Relaxed structures: Fm-3m Pt(111) on Pnma Pd3B(010)

4 cells of Pt(111) on 1 of Pd3B(010), with [1-21] along [001]; the film is strained by +0.7% and −1.7% in the plane and +0.8% along its normal. The learned potential PET-MAD placed the film on the substrate, for up to three pairs of terminations. DFT then relaxed up to 6 Å on each side of the interface, with the rest of the substrate held and the rest of the film rigid, and the same atoms of each slab alone.

The interface (B8Pd24Pt24), relaxed in r2SCAN+rVV10:
56
Lattice="4.8517 0 0 0 5.4737 0 0 0 40.96" pbc="T T F"
Pd 0.831 1.691 6.733
Pd 1.579 4.426 6.735
B 2.094 0.587 8.038
Pd 3.222 2.488 7.962
B 0.325 3.324 8.042
Pd 4.047 5.225 7.967
Pd 0.865 1.747 9.407
Pd 1.558 4.485 9.409
Pd 3.289 0.953 10.437
Pd 3.986 3.689 10.438
Pd 0.762 0.208 11.806
B 4.537 2.125 11.806
Pd 1.664 2.945 11.806
B 2.741 4.862 11.806
Pd 3.272 0.985 13.166
Pd 4.005 3.722 13.166
Pd 0.847 1.752 14.25
Pd 1.579 4.489 14.25
B 2.111 0.612 15.61
Pd 3.188 2.529 15.61
B 0.315 3.348 15.61
Pd 4.09 5.266 15.61
Pd 0.864 1.772 16.977
Pd 1.56 4.51 16.981
Pd 3.289 0.986 17.994
Pd 3.991 3.727 18.009
B 4.54 2.125 19.322
B 2.731 4.859 19.328
Pd 0.806 0.2 19.512
Pd 1.62 2.935 19.468
Pd 3.304 0.988 20.651
Pd 3.965 3.712 20.681
Pt 0.543 0.997 22.599
Pt 2.939 2.384 22.873
Pt 0.589 3.741 22.85
Pt 2.956 5.094 22.891
Pt 2.104 1.014 25.097
Pt 4.571 2.369 25.103
Pt 4.574 5.126 25.112
Pt 2.153 3.749 25.158
Pt 3.729 1.017 27.374
Pt 1.304 2.381 27.385
Pt 3.743 3.752 27.407
Pt 1.307 5.125 27.387
Pt 0.488 1.016 29.646
Pt 2.913 2.385 29.646
Pt 0.488 3.753 29.646
Pt 2.913 5.122 29.646
Pt 2.101 1.015 31.913
Pt 4.527 2.384 31.913
Pt 2.101 3.752 31.913
Pt 4.527 5.12 31.913
Pt 3.715 1.018 34.219
Pt 1.289 2.386 34.219
Pt 3.715 3.755 34.219
Pt 1.289 5.123 34.219

The strained slab of Fm-3m Pt(111) alone (Pt24), relaxed in r2SCAN+rVV10:
24
Lattice="4.8517 0 0 0 5.4737 0 0 0 25.6" pbc="T T F"
Pt 0.547 1.006 7.132
Pt 2.973 2.375 7.132
Pt 0.546 3.743 7.133
Pt 2.973 5.112 7.133
Pt 2.137 1.005 9.42
Pt 4.562 2.373 9.42
Pt 2.137 3.742 9.42
Pt 4.563 5.11 9.42
Pt 3.735 1.003 11.677
Pt 1.309 2.372 11.677
Pt 3.735 3.74 11.677
Pt 1.31 5.109 11.677
Pt 0.491 1.002 13.933
Pt 2.917 2.371 13.933
Pt 0.491 3.739 13.933
Pt 2.917 5.107 13.933
Pt 2.104 1.001 16.199
Pt 4.53 2.369 16.199
Pt 2.104 3.738 16.199
Pt 4.53 5.106 16.199
Pt 3.718 1.004 18.505
Pt 1.292 2.372 18.505
Pt 3.718 3.74 18.505
Pt 1.292 5.109 18.505
